Relaxed structures from a DFT study of adsorbed atomic H on the (110) surface of Mo (Im-3m); unreconstructed, with the step along [1-11], on the vicinal (5 4 -1) surface with terraces 11.5 Å wide, one H per 8.1 Å of step

They can include metastable forms, forms that only their symmetry keeps from distorting, and reference structures, such as a clean host or a free molecule. Many lattices were held, and may come from another functional.

A slab (1 H and 69 Mo atoms), relaxed in PBEsol with the first 33 atoms held:
70
Lattice="8.1268 0 0 0 11.7039 0 0 0 24.6" pbc="T T F"
Mo 0.903 7.524 5.491
Mo 3.612 7.524 5.491
Mo 6.321 7.524 5.491
Mo 1.806 10.032 5.973
Mo 4.515 10.032 5.973
Mo 7.224 10.032 5.973
Mo 0 0.836 6.456
Mo 2.709 0.836 6.456
Mo 5.418 0.836 6.456
Mo 0.903 3.344 6.939
Mo 3.612 3.344 6.939
Mo 6.321 3.344 6.939
Mo 1.806 5.852 7.421
Mo 4.515 5.852 7.421
Mo 7.224 5.852 7.421
Mo 0 8.36 7.904
Mo 2.709 8.36 7.904
Mo 5.418 8.36 7.904
Mo 0.903 10.868 8.387
Mo 3.612 10.868 8.387
Mo 6.321 10.868 8.387
Mo 1.806 1.672 8.869
Mo 4.515 1.672 8.869
Mo 7.224 1.672 8.869
Mo 0 4.18 9.352
Mo 2.709 4.18 9.352
Mo 5.418 4.18 9.352
Mo 0.903 6.688 9.835
Mo 3.612 6.688 9.835
Mo 6.321 6.688 9.835
Mo 1.806 9.196 10.317
Mo 4.515 9.196 10.317
Mo 7.224 9.196 10.317
Mo -0.001 0.006 10.794
Mo 2.707 0.007 10.793
Mo 5.418 0.006 10.792
Mo 0.881 2.529 11.262
Mo 3.59 2.528 11.261
Mo 6.299 2.527 11.261
Mo 1.763 5.049 11.79
Mo 4.473 5.052 11.789
Mo 7.184 5.051 11.789
Mo 2.673 7.548 12.274
Mo 5.381 7.548 12.27
Mo 8.087 7.546 12.274
Mo 0.895 10.039 12.735
Mo 3.604 10.04 12.725
Mo 6.305 10.04 12.724
Mo 1.805 0.842 13.207
Mo 4.51 0.838 13.209
Mo 7.222 0.837 13.207
Mo 2.666 3.363 13.689
Mo 5.377 3.353 13.685
Mo 8.085 3.357 13.692
Mo 3.606 5.883 14.215
Mo 6.301 5.869 14.219
Mo 0.898 5.871 14.253
Mo 1.836 8.404 14.584
Mo 4.535 8.378 14.58
Mo 7.226 8.37 14.591
Mo 5.407 10.881 15.046
Mo 8.122 10.901 15.046
Mo 2.702 10.898 15.054
Mo 0.923 1.674 15.514
Mo 3.63 1.672 15.513
Mo 6.336 1.667 15.508
H 0.531 7.34 15.532
Mo 1.797 4.096 15.924
Mo 4.508 4.101 15.915
Mo 7.198 4.087 15.925

A slab (1 H and 69 Mo atoms), relaxed in PBEsol with the first 33 atoms held:
70
Lattice="8.1268 0 0 0 11.7039 0 0 0 24.6" pbc="T T F"
Mo 0.903 7.524 5.491
Mo 3.612 7.524 5.491
Mo 6.321 7.524 5.491
Mo 1.806 10.032 5.973
Mo 4.515 10.032 5.973
Mo 7.224 10.032 5.973
Mo 0 0.836 6.456
Mo 2.709 0.836 6.456
Mo 5.418 0.836 6.456
Mo 0.903 3.344 6.939
Mo 3.612 3.344 6.939
Mo 6.321 3.344 6.939
Mo 1.806 5.852 7.421
Mo 4.515 5.852 7.421
Mo 7.224 5.852 7.421
Mo 0 8.36 7.904
Mo 2.709 8.36 7.904
Mo 5.418 8.36 7.904
Mo 0.903 10.868 8.387
Mo 3.612 10.868 8.387
Mo 6.321 10.868 8.387
Mo 1.806 1.672 8.869
Mo 4.515 1.672 8.869
Mo 7.224 1.672 8.869
Mo 0 4.18 9.352
Mo 2.709 4.18 9.352
Mo 5.418 4.18 9.352
Mo 0.903 6.688 9.835
Mo 3.612 6.688 9.835
Mo 6.321 6.688 9.835
Mo 1.806 9.196 10.317
Mo 4.515 9.196 10.317
Mo 7.224 9.196 10.317
Mo 2.706 0.006 10.796
Mo 5.415 0.007 10.796
Mo 8.126 0.006 10.796
Mo 0.884 2.527 11.266
Mo 3.592 2.528 11.264
Mo 6.301 2.528 11.262
Mo 1.767 5.049 11.789
Mo 4.477 5.051 11.789
Mo 7.186 5.051 11.787
Mo 2.673 7.548 12.272
Mo 5.381 7.55 12.272
Mo 8.092 7.545 12.269
Mo 0.889 10.039 12.73
Mo 3.601 10.042 12.731
Mo 6.309 10.039 12.732
Mo 1.8 0.838 13.218
Mo 4.52 0.841 13.206
Mo 7.218 0.844 13.208
Mo 2.68 3.361 13.698
Mo 5.386 3.362 13.693
Mo 8.093 3.358 13.696
Mo 0.902 5.904 14.218
Mo 3.61 5.892 14.224
Mo 6.316 5.886 14.22
Mo 1.82 8.381 14.58
Mo 4.532 8.384 14.576
Mo 7.241 8.381 14.577
Mo 2.691 10.893 15.042
Mo 5.402 10.912 15.05
Mo 8.112 10.896 15.054
Mo 0.905 1.651 15.537
Mo 3.637 1.68 15.547
Mo 6.33 1.681 15.523
Mo 1.823 4.101 15.921
Mo 4.557 4.134 15.915
Mo 7.248 4.122 15.918
H 2.197 2.267 16.811

A slab (1 H and 69 Mo atoms), relaxed in PBEsol with the first 33 atoms held:
70
Lattice="8.1268 0 0 0 11.7039 0 0 0 24.6" pbc="T T F"
Mo 0.903 7.524 5.491
Mo 3.612 7.524 5.491
Mo 6.321 7.524 5.491
Mo 1.806 10.032 5.973
Mo 4.515 10.032 5.973
Mo 7.224 10.032 5.973
Mo 0 0.836 6.456
Mo 2.709 0.836 6.456
Mo 5.418 0.836 6.456
Mo 0.903 3.344 6.939
Mo 3.612 3.344 6.939
Mo 6.321 3.344 6.939
Mo 1.806 5.852 7.421
Mo 4.515 5.852 7.421
Mo 7.224 5.852 7.421
Mo 0 8.36 7.904
Mo 2.709 8.36 7.904
Mo 5.418 8.36 7.904
Mo 0.903 10.868 8.387
Mo 3.612 10.868 8.387
Mo 6.321 10.868 8.387
Mo 1.806 1.672 8.869
Mo 4.515 1.672 8.869
Mo 7.224 1.672 8.869
Mo 0 4.18 9.352
Mo 2.709 4.18 9.352
Mo 5.418 4.18 9.352
Mo 0.903 6.688 9.835
Mo 3.612 6.688 9.835
Mo 6.321 6.688 9.835
Mo 1.806 9.196 10.317
Mo 4.515 9.196 10.317
Mo 7.224 9.196 10.317
Mo 2.704 0.006 10.794
Mo 5.415 0.007 10.795
Mo 8.125 0.004 10.795
Mo 0.879 2.525 11.264
Mo 3.586 2.528 11.264
Mo 6.298 2.526 11.263
Mo 1.766 5.047 11.791
Mo 4.478 5.052 11.786
Mo 7.185 5.051 11.792
Mo 2.671 7.543 12.273
Mo 5.384 7.549 12.267
Mo 8.092 7.542 12.274
Mo 0.89 10.038 12.729
Mo 3.598 10.04 12.732
Mo 6.307 10.037 12.733
Mo 1.8 0.834 13.209
Mo 4.509 0.842 13.209
Mo 7.216 0.838 13.212
Mo 2.679 3.362 13.69
Mo 5.376 3.367 13.685
Mo 8.09 3.353 13.699
Mo 0.908 5.874 14.23
Mo 3.611 5.885 14.218
Mo 6.309 5.888 14.227
Mo 1.826 8.375 14.574
Mo 4.536 8.383 14.579
Mo 7.24 8.376 14.577
Mo 2.687 10.896 15.047
Mo 5.398 10.89 15.056
Mo 8.108 10.891 15.056
Mo 0.9 1.654 15.537
Mo 3.623 1.677 15.509
Mo 6.317 1.653 15.508
Mo 1.841 4.121 15.933
Mo 4.517 4.112 15.924
Mo 7.22 4.068 15.928
H 0.543 3.153 16.96

A slab (1 H and 69 Mo atoms), relaxed in PBEsol with the first 33 atoms held:
70
Lattice="8.1268 0 0 0 11.7039 0 0 0 24.6" pbc="T T F"
Mo 0.903 7.524 5.491
Mo 3.612 7.524 5.491
Mo 6.321 7.524 5.491
Mo 1.806 10.032 5.973
Mo 4.515 10.032 5.973
Mo 7.224 10.032 5.973
Mo 0 0.836 6.456
Mo 2.709 0.836 6.456
Mo 5.418 0.836 6.456
Mo 0.903 3.344 6.939
Mo 3.612 3.344 6.939
Mo 6.321 3.344 6.939
Mo 1.806 5.852 7.421
Mo 4.515 5.852 7.421
Mo 7.224 5.852 7.421
Mo 0 8.36 7.904
Mo 2.709 8.36 7.904
Mo 5.418 8.36 7.904
Mo 0.903 10.868 8.387
Mo 3.612 10.868 8.387
Mo 6.321 10.868 8.387
Mo 1.806 1.672 8.869
Mo 4.515 1.672 8.869
Mo 7.224 1.672 8.869
Mo 0 4.18 9.352
Mo 2.709 4.18 9.352
Mo 5.418 4.18 9.352
Mo 0.903 6.688 9.835
Mo 3.612 6.688 9.835
Mo 6.321 6.688 9.835
Mo 1.806 9.196 10.317
Mo 4.515 9.196 10.317
Mo 7.224 9.196 10.317
Mo 2.706 0.003 10.795
Mo 5.416 0.006 10.795
Mo 8.124 0.006 10.796
Mo 0.88 2.527 11.264
Mo 3.588 2.526 11.262
Mo 6.299 2.528 11.264
Mo 4.474 5.048 11.791
Mo 7.185 5.048 11.792
Mo 1.766 5.051 11.794
Mo 2.669 7.542 12.272
Mo 5.379 7.545 12.268
Mo 8.088 7.545 12.272
Mo 0.892 10.037 12.73
Mo 3.6 10.036 12.731
Mo 6.31 10.034 12.732
Mo 1.802 0.84 13.213
Mo 4.512 0.832 13.208
Mo 7.22 0.837 13.215
Mo 5.38 3.349 13.69
Mo 2.683 3.351 13.691
Mo 8.092 3.362 13.698
Mo 0.903 5.905 14.247
Mo 3.608 5.875 14.223
Mo 6.308 5.885 14.211
Mo 1.823 8.385 14.573
Mo 4.528 8.38 14.573
Mo 7.229 8.387 14.573
Mo 2.696 10.893 15.051
Mo 5.408 10.892 15.056
Mo 8.118 10.893 15.055
Mo 0.925 1.671 15.512
Mo 3.629 1.659 15.513
Mo 6.328 1.659 15.517
Mo 1.843 4.087 15.938
Mo 4.517 4.096 15.927
Mo 7.206 4.12 15.91
H 0.531 5.45 16.22

A slab (1 H and 69 Mo atoms), relaxed in PBEsol with the first 33 atoms held:
70
Lattice="8.1268 0 0 0 11.7039 0 0 0 24.6" pbc="T T F"
Mo 0.903 7.524 5.491
Mo 3.612 7.524 5.491
Mo 6.321 7.524 5.491
Mo 1.806 10.032 5.973
Mo 4.515 10.032 5.973
Mo 7.224 10.032 5.973
Mo 0 0.836 6.456
Mo 2.709 0.836 6.456
Mo 5.418 0.836 6.456
Mo 0.903 3.344 6.939
Mo 3.612 3.344 6.939
Mo 6.321 3.344 6.939
Mo 1.806 5.852 7.421
Mo 4.515 5.852 7.421
Mo 7.224 5.852 7.421
Mo 0 8.36 7.904
Mo 2.709 8.36 7.904
Mo 5.418 8.36 7.904
Mo 0.903 10.868 8.387
Mo 3.612 10.868 8.387
Mo 6.321 10.868 8.387
Mo 1.806 1.672 8.869
Mo 4.515 1.672 8.869
Mo 7.224 1.672 8.869
Mo 0 4.18 9.352
Mo 2.709 4.18 9.352
Mo 5.418 4.18 9.352
Mo 0.903 6.688 9.835
Mo 3.612 6.688 9.835
Mo 6.321 6.688 9.835
Mo 1.806 9.196 10.317
Mo 4.515 9.196 10.317
Mo 7.224 9.196 10.317
Mo 2.707 0.003 10.796
Mo 5.413 0.002 10.795
Mo 8.125 0.005 10.795
Mo 0.883 2.525 11.26
Mo 3.589 2.525 11.261
Mo 6.299 2.525 11.259
Mo 1.769 5.048 11.785
Mo 4.479 5.049 11.787
Mo 7.187 5.05 11.787
Mo 2.684 7.538 12.253
Mo 5.391 7.549 12.275
Mo 8.094 7.546 12.275
Mo 0.892 10.037 12.728
Mo 3.6 10.033 12.738
Mo 6.312 10.038 12.737
Mo 1.799 0.837 13.217
Mo 4.502 0.834 13.215
Mo 7.209 0.853 13.192
Mo 2.673 3.358 13.689
Mo 5.379 3.36 13.688
Mo 8.09 3.359 13.687
Mo 0.904 5.876 14.216
Mo 3.611 5.889 14.213
Mo 6.324 5.884 14.222
Mo 1.838 8.356 14.586
Mo 4.536 8.382 14.58
Mo 7.238 8.373 14.592
Mo 2.701 10.899 15.069
Mo 5.401 10.892 15.06
Mo 8.095 10.916 15.071
Mo 0.924 1.678 15.515
Mo 3.627 1.67 15.518
Mo 6.337 1.665 15.501
Mo 1.812 4.11 15.915
Mo 4.521 4.116 15.912
Mo 7.219 4.104 15.914
H 0.903 9.446 15.88

A slab (1 H and 69 Mo atoms), relaxed in PBEsol with the first 33 atoms held:
70
Lattice="8.1268 0 0 0 11.7039 0 0 0 24.6" pbc="T T F"
Mo 0.903 7.524 5.491
Mo 3.612 7.524 5.491
Mo 6.321 7.524 5.491
Mo 1.806 10.032 5.973
Mo 4.515 10.032 5.973
Mo 7.224 10.032 5.973
Mo 0 0.836 6.456
Mo 2.709 0.836 6.456
Mo 5.418 0.836 6.456
Mo 0.903 3.344 6.939
Mo 3.612 3.344 6.939
Mo 6.321 3.344 6.939
Mo 1.806 5.852 7.421
Mo 4.515 5.852 7.421
Mo 7.224 5.852 7.421
Mo 0 8.36 7.904
Mo 2.709 8.36 7.904
Mo 5.418 8.36 7.904
Mo 0.903 10.868 8.387
Mo 3.612 10.868 8.387
Mo 6.321 10.868 8.387
Mo 1.806 1.672 8.869
Mo 4.515 1.672 8.869
Mo 7.224 1.672 8.869
Mo 0 4.18 9.352
Mo 2.709 4.18 9.352
Mo 5.418 4.18 9.352
Mo 0.903 6.688 9.835
Mo 3.612 6.688 9.835
Mo 6.321 6.688 9.835
Mo 1.806 9.196 10.317
Mo 4.515 9.196 10.317
Mo 7.224 9.196 10.317
Mo 2.707 0.006 10.798
Mo 5.413 0.006 10.796
Mo 8.123 0.008 10.798
Mo 0.882 2.529 11.266
Mo 3.581 2.528 11.262
Mo 6.291 2.532 11.271
Mo 4.479 5.049 11.789
Mo 1.767 5.051 11.793
Mo 7.189 5.055 11.785
Mo 2.673 7.546 12.273
Mo 5.381 7.545 12.273
Mo 8.092 7.549 12.271
Mo 0.892 10.039 12.734
Mo 3.6 10.042 12.733
Mo 6.309 10.042 12.736
Mo 1.798 0.844 13.218
Mo 4.51 0.845 13.214
Mo 7.222 0.839 13.212
Mo 2.681 3.364 13.706
Mo 5.405 3.354 13.664
Mo 8.085 3.366 13.689
Mo 0.904 5.876 14.225
Mo 3.617 5.876 14.226
Mo 6.317 5.87 14.228
Mo 1.826 8.378 14.576
Mo 4.541 8.376 14.576
Mo 7.247 8.376 14.577
Mo 5.407 10.899 15.049
Mo 2.696 10.889 15.053
Mo 8.113 10.896 15.058
Mo 0.918 1.68 15.51
Mo 3.623 1.679 15.503
Mo 6.33 1.699 15.509
Mo 1.833 4.107 15.946
Mo 7.2 4.117 15.932
Mo 4.518 4.149 15.979
H 3.158 4.446 17.243

A slab (1 H and 69 Mo atoms), relaxed in PBEsol with the first 33 atoms held:
70
Lattice="8.1268 0 0 0 11.7039 0 0 0 24.6" pbc="T T F"
Mo 0.903 7.524 5.491
Mo 3.612 7.524 5.491
Mo 6.321 7.524 5.491
Mo 1.806 10.032 5.973
Mo 4.515 10.032 5.973
Mo 7.224 10.032 5.973
Mo 0 0.836 6.456
Mo 2.709 0.836 6.456
Mo 5.418 0.836 6.456
Mo 0.903 3.344 6.939
Mo 3.612 3.344 6.939
Mo 6.321 3.344 6.939
Mo 1.806 5.852 7.421
Mo 4.515 5.852 7.421
Mo 7.224 5.852 7.421
Mo 0 8.36 7.904
Mo 2.709 8.36 7.904
Mo 5.418 8.36 7.904
Mo 0.903 10.868 8.387
Mo 3.612 10.868 8.387
Mo 6.321 10.868 8.387
Mo 1.806 1.672 8.869
Mo 4.515 1.672 8.869
Mo 7.224 1.672 8.869
Mo 0 4.18 9.352
Mo 2.709 4.18 9.352
Mo 5.418 4.18 9.352
Mo 0.903 6.688 9.835
Mo 3.612 6.688 9.835
Mo 6.321 6.688 9.835
Mo 1.806 9.196 10.317
Mo 4.515 9.196 10.317
Mo 7.224 9.196 10.317
Mo 2.708 0.005 10.794
Mo 5.414 0.004 10.795
Mo 8.126 0.004 10.794
Mo 0.882 2.526 11.263
Mo 3.59 2.527 11.262
Mo 6.299 2.525 11.262
Mo 1.761 5.048 11.79
Mo 7.184 5.047 11.791
Mo 4.475 5.05 11.795
Mo 2.672 7.546 12.272
Mo 5.383 7.541 12.27
Mo 8.091 7.546 12.276
Mo 0.892 10.046 12.723
Mo 3.6 10.034 12.733
Mo 6.308 10.032 12.73
Mo 1.803 0.836 13.21
Mo 4.512 0.836 13.212
Mo 7.22 0.835 13.211
Mo 2.67 3.354 13.694
Mo 5.382 3.355 13.691
Mo 8.086 3.352 13.692
Mo 0.882 5.882 14.231
Mo 3.616 5.875 14.24
Mo 6.317 5.877 14.23
Mo 1.836 8.381 14.598
Mo 4.551 8.388 14.578
Mo 7.239 8.384 14.575
Mo 8.126 10.883 15.048
Mo 2.701 10.886 15.056
Mo 5.41 10.892 15.056
Mo 0.922 1.662 15.516
Mo 3.629 1.666 15.517
Mo 6.335 1.661 15.513
H 2.151 6.593 15.493
Mo 1.801 4.092 15.921
Mo 4.523 4.092 15.922
Mo 7.221 4.087 15.925

A slab (1 H and 69 Mo atoms), relaxed in PBEsol with the first 33 atoms held:
70
Lattice="8.1268 0 0 0 11.7039 0 0 0 24.6" pbc="T T F"
Mo 0.903 7.524 5.491
Mo 3.612 7.524 5.491
Mo 6.321 7.524 5.491
Mo 1.806 10.032 5.973
Mo 4.515 10.032 5.973
Mo 7.224 10.032 5.973
Mo 0 0.836 6.456
Mo 2.709 0.836 6.456
Mo 5.418 0.836 6.456
Mo 0.903 3.344 6.939
Mo 3.612 3.344 6.939
Mo 6.321 3.344 6.939
Mo 1.806 5.852 7.421
Mo 4.515 5.852 7.421
Mo 7.224 5.852 7.421
Mo 0 8.36 7.904
Mo 2.709 8.36 7.904
Mo 5.418 8.36 7.904
Mo 0.903 10.868 8.387
Mo 3.612 10.868 8.387
Mo 6.321 10.868 8.387
Mo 1.806 1.672 8.869
Mo 4.515 1.672 8.869
Mo 7.224 1.672 8.869
Mo 0 4.18 9.352
Mo 2.709 4.18 9.352
Mo 5.418 4.18 9.352
Mo 0.903 6.688 9.835
Mo 3.612 6.688 9.835
Mo 6.321 6.688 9.835
Mo 1.806 9.196 10.317
Mo 4.515 9.196 10.317
Mo 7.224 9.196 10.317
Mo 2.707 0.005 10.799
Mo 5.415 0.006 10.795
Mo 8.126 0.007 10.798
Mo 0.882 2.528 11.263
Mo 3.589 2.53 11.262
Mo 6.3 2.529 11.259
Mo 1.765 5.051 11.787
Mo 4.474 5.055 11.789
Mo 7.184 5.052 11.788
Mo 2.67 7.543 12.268
Mo 8.089 7.547 12.27
Mo 5.381 7.551 12.272
Mo 0.888 10.039 12.736
Mo 3.6 10.042 12.739
Mo 6.307 10.045 12.731
Mo 1.805 0.846 13.22
Mo 4.512 0.848 13.209
Mo 7.211 0.846 13.208
Mo 2.672 3.369 13.69
Mo 5.379 3.364 13.69
Mo 8.088 3.36 13.691
Mo 0.895 5.887 14.219
Mo 3.601 5.893 14.218
Mo 6.315 5.884 14.222
Mo 1.805 8.369 14.602
Mo 4.527 8.393 14.574
Mo 7.215 8.373 14.573
Mo 2.713 10.917 15.066
Mo 5.408 10.899 15.065
Mo 8.104 10.881 15.078
Mo 0.931 1.687 15.508
Mo 3.63 1.684 15.521
Mo 6.335 1.656 15.51
Mo 1.806 4.122 15.919
Mo 4.518 4.122 15.914
Mo 7.218 4.101 15.915
H 1.418 9.815 15.971
